Relaxed surfaces of ScAlN2 (Pmc21)

Miller indices refer to the conventional cell with roughly a = 3.3 Å, b = 6.0 Å, c = 5.0 Å. A slab's termination, or an adsorbate's site, needn't be the most stable one. Unless it was free, the lattice is the bulk crystal's, which may come from another functional.

A (110) slab (8 Al, 16 N and 8 Sc atoms), relaxed in r2SCAN+rVV10:
32
Lattice="4.9019 0 0 0 6.7879 0 0 0 24.6567" pbc="T T F"
Sc 0.054 5.904 7.434
N 1.94 2.663 7.567
N 2.027 5.841 7.599
Al 0.201 2.565 7.916
Sc 2.44 0.898 8.434
Al 2.496 4.219 8.404
N 4.39 4.173 8.366
N 4.606 0.888 8.537
N 2.14 4.214 10.367
Sc 4.888 4.301 10.393
Al 0.105 0.923 10.458
N 1.976 1.036 10.465
N 4.429 2.505 11.263
Al 2.539 2.591 11.316
Sc 2.437 6.067 11.384
N 4.604 6.111 11.436
N 2.153 2.579 13.221
Sc 4.888 2.624 13.272
Al 0.088 6.1 13.341
N 1.978 6.186 13.394
N 4.427 0.866 14.191
Al 2.556 0.98 14.199
Sc 2.437 4.39 14.263
N 4.591 4.477 14.29
N 2.155 1.015 16.119
Sc 4.891 1.005 16.223
Al 0.045 4.471 16.252
N 1.939 4.518 16.291
Al 2.652 6.126 16.741
N 4.478 2.85 17.058
N 4.391 6.028 17.09
Sc 2.505 2.787 17.223

A (010) slab (6 Al, 12 N and 6 Sc atoms), relaxed in r2SCAN+rVV10:
24
Lattice="3.3246 0 0 0 4.9019 0 0 0 30.5808" pbc="T T F"
Sc 0 2.479 7.517
N 0 4.524 7.56
Al 1.662 0.049 8.399
N 1.662 1.97 8.54
N 1.662 4.426 10.216
Al 1.662 2.551 10.337
N 0 2.157 11.246
Sc 0 4.899 11.294
Sc 0 2.449 13.371
N 0 4.606 13.418
Al 1.662 0.094 14.345
N 1.662 1.976 14.458
N 1.662 4.427 16.123
Al 1.662 2.545 16.236
N 0 2.155 17.163
Sc 0 4.9 17.21
Sc 0 2.448 19.287
N 0 4.608 19.334
Al 1.662 0.101 20.244
N 1.662 1.975 20.365
N 1.662 4.421 22.041
Al 1.662 2.499 22.181
N 0 2.073 23.021
Sc 0 0.028 23.064

A (120) slab (10 Al, 20 N and 10 Sc atoms), relaxed in r2SCAN+rVV10:
40
Lattice="4.9019 0 0 0 8.9014 0 0 0 25.1535" pbc="T T F"
N 1.956 7.549 7.592
Sc 2.45 5.648 7.773
N 4.536 5.606 7.907
Al 0.182 7.352 7.85
Sc 0.037 1.866 8.452
N 2.052 1.742 8.579
N 4.41 8.801 8.748
Al 2.511 8.825 8.826
Al 0.086 5.022 9.658
N 1.977 5.137 9.697
Sc 2.434 3.149 10.043
N 4.62 3.153 10.068
N 2.146 8.182 10.673
Sc 4.886 8.255 10.722
Al 2.54 6.326 11.032
N 4.433 6.264 10.959
Al 0.097 2.564 11.884
N 1.971 2.647 11.98
Sc 2.437 0.682 12.263
N 4.605 0.716 12.314
N 2.154 5.702 12.839
Sc 4.888 5.736 12.891
N 4.422 3.771 13.174
Al 2.548 3.854 13.27
Al 0.089 0.092 14.121
N 1.982 0.154 14.195
Sc 2.435 7.065 14.431
N 4.597 7.138 14.481
N 2.169 3.265 15.086
Sc 4.885 3.269 15.11
N 4.428 1.281 15.456
Al 2.537 1.396 15.496
Al 0.06 6.494 16.328
N 1.959 6.519 16.405
N 4.503 4.676 16.575
Sc 2.488 4.552 16.702
N 2.085 0.812 17.246
Al 2.633 7.968 17.303
Sc 4.901 0.77 17.381
N 4.407 7.77 17.561

A (100) slab (8 Al, 16 N and 8 Sc atoms), relaxed in r2SCAN+rVV10 with the first 16 atoms held:
32
Lattice="4.9019 0 0 0 5.918 0 0 0 26.5362" pbc="T T F"
Al 0.087 2.014 10.775
N 1.967 2.127 10.775
N 4.418 3.791 10.775
Al 2.537 3.904 10.775
Sc 2.44 1.037 12.437
N 4.599 1.083 12.437
N 2.148 4.835 12.437
Sc 4.891 4.881 12.437
Al 0.087 2.014 14.099
N 1.967 2.127 14.099
N 4.418 3.791 14.099
Al 2.537 3.904 14.099
Sc 2.44 1.037 15.762
N 4.599 1.083 15.762
N 2.148 4.835 15.762
Sc 4.891 4.881 15.762
N 1.914 2.082 7.435
N 4.365 3.836 7.435
Al 0.155 2.212 7.71
Al 2.606 3.706 7.71
Sc 2.423 1.01 9.067
N 4.575 1.096 9.133
N 2.124 4.822 9.133
Sc 4.874 4.908 9.067
Al 0.074 1.994 17.426
Al 2.525 3.924 17.426
N 1.967 2.123 17.46
N 4.418 3.795 17.46
N 4.533 0.978 18.967
N 2.082 4.94 18.967
Sc 2.439 1.012 19.091
Sc 4.89 4.906 19.091

A (130) slab (14 Al, 28 N and 14 Sc atoms), relaxed in r2SCAN+rVV10:
56
Lattice="4.9019 0 0 0 11.5974 0 0 0 26.7048" pbc="T T F"
Sc 2.471 9.181 7.427
N 4.531 9.114 7.559
N 1.958 11.068 7.604
Al 0.187 10.822 7.828
N 4.414 0.466 8.988
Al 2.517 0.469 9.067
Sc 0.038 2.452 9.061
Al 0.061 8.097 9.116
N 2.057 2.3 9.168
Sc 2.457 6.223 9.154
N 4.535 6.232 9.207
N 1.983 8.195 9.191
Al 2.542 9.139 10.741
N 4.437 9.098 10.652
N 2.147 11.035 10.727
Al 0.078 5.332 10.816
Sc 4.886 11.099 10.794
Sc 2.437 3.386 10.875
N 4.62 3.399 10.885
N 1.972 5.409 10.915
N 4.426 6.227 12.366
N 2.157 8.194 12.407
Sc 4.894 8.218 12.449
Al 0.095 2.449 12.541
Al 2.545 6.298 12.456
Sc 2.437 0.524 12.551
N 4.603 0.546 12.608
N 1.967 2.507 12.659
N 4.418 3.372 14.046
N 2.152 5.333 14.097
Al 2.546 3.43 14.163
Sc 4.888 5.355 14.154
Al 0.094 11.178 14.249
Sc 2.443 9.259 14.256
N 4.608 9.282 14.298
N 1.975 11.25 14.338
N 4.423 0.47 15.789
N 2.169 2.48 15.82
Sc 4.888 2.493 15.83
Al 2.529 0.547 15.889
Sc 2.435 6.377 15.911
N 4.598 6.441 15.977
Al 0.091 8.338 15.964
N 1.986 8.378 16.053
N 4.508 3.579 17.537
N 4.434 9.282 17.514
N 2.084 11.244 17.498
Sc 2.489 3.427 17.644
Al 0.066 5.41 17.638
Al 2.512 9.379 17.589
Sc 0.006 11.254 17.551
N 1.963 5.413 17.717
Al 2.638 6.655 18.877
N 4.409 6.408 19.1
N 2.08 8.363 19.145
Sc 0.02 8.295 19.278

A (130) slab (14 Al, 28 N and 14 Sc atoms), relaxed in r2SCAN+rVV10:
56
Lattice="4.9019 0 0 0 11.5974 0 0 0 25.3444" pbc="T T F"
N 4.406 0.614 7.523
Sc 0.001 2.52 7.516
N 2.062 2.416 7.618
Sc 2.444 6.227 7.554
N 4.531 6.151 7.678
N 1.949 8.13 7.706
Al 2.623 0.696 7.823
Al 0.176 7.884 7.925
Al 2.534 9.13 9.148
N 4.41 9.085 9.11
N 2.153 11.043 9.127
Sc 0.005 11.105 9.126
Al 0.077 5.307 9.318
Sc 2.434 3.434 9.38
N 4.608 3.417 9.403
N 1.966 5.435 9.379
N 4.423 6.274 10.834
Al 2.534 6.332 10.913
N 2.144 8.242 10.882
Sc 2.442 0.502 11.013
N 4.607 0.511 11.03
Al 0.088 2.423 11.017
Sc 4.879 8.265 10.955
N 1.97 2.479 11.141
N 4.421 3.361 12.537
N 2.148 5.331 12.547
Al 2.539 3.421 12.646
Sc 4.886 5.353 12.605
Sc 2.435 9.265 12.739
Al 0.088 11.196 12.698
N 4.599 9.286 12.798
N 1.97 11.256 12.808
N 4.421 0.541 14.204
Al 2.539 0.597 14.327
N 2.156 2.509 14.315
Sc 4.893 2.518 14.332
Sc 2.428 6.353 14.389
Al 0.083 8.285 14.432
N 4.595 6.375 14.463
N 1.972 8.343 14.511
N 2.158 11.2 15.941
N 4.417 9.182 15.965
Al 2.528 9.311 16.027
Sc 4.885 11.183 15.965
Sc 2.456 3.513 16.218
N 4.604 3.575 16.217
Al 0.083 5.487 16.196
N 1.959 5.532 16.234
Al 2.627 6.733 17.42
Al 0.172 2.324 17.521
N 4.4 6.487 17.639
N 4.513 0.603 17.727
N 2.08 8.466 17.667
Sc 2.452 0.5 17.829
N 1.955 2.406 17.822
Sc 4.895 8.39 17.79

A (110) slab (12 Al, 24 N and 12 Sc atoms), relaxed in r2SCAN+rVV10 with the first 16 atoms held:
48
Lattice="4.9019 0 0 0 6.7879 0 0 0 30.4538" pbc="T T F"
N 2.148 2.587 13.247
Sc 4.891 2.627 13.27
Al 0.087 6.101 13.315
N 1.967 6.2 13.37
N 4.418 0.863 14.185
Al 2.537 0.961 14.241
Sc 2.44 4.435 14.285
N 4.599 4.476 14.308
N 2.148 0.959 16.146
Sc 4.891 0.999 16.168
Al 0.087 4.473 16.213
N 1.967 4.571 16.269
N 4.418 6.022 17.084
Al 2.537 6.121 17.139
Sc 2.44 2.807 17.184
N 4.599 2.847 17.207
Sc 0.047 5.905 7.436
N 1.93 2.665 7.559
N 2.019 5.843 7.606
Al 0.191 2.565 7.909
Sc 2.433 0.903 8.435
Al 2.488 4.217 8.406
N 4.381 4.172 8.363
N 4.596 0.891 8.536
N 2.13 4.206 10.366
Sc 4.881 4.293 10.388
Al 0.097 0.925 10.455
N 1.967 1.043 10.466
N 4.421 2.503 11.269
Al 2.529 2.591 11.336
Sc 2.429 6.067 11.374
N 4.595 6.106 11.425
N 2.144 6.116 19.029
Al 0.078 2.843 19.117
Sc 4.88 6.155 19.08
N 1.97 2.931 19.185
N 4.418 4.391 19.988
Al 2.548 4.509 19.999
Sc 2.43 1.141 20.065
N 4.581 1.228 20.087
N 2.145 4.543 21.917
Al 0.037 1.217 22.048
Sc 4.884 4.531 22.019
N 1.93 1.262 22.091
Al 2.642 2.869 22.545
N 4.47 6.379 22.848
N 4.381 2.769 22.895
Sc 2.498 6.317 23.017
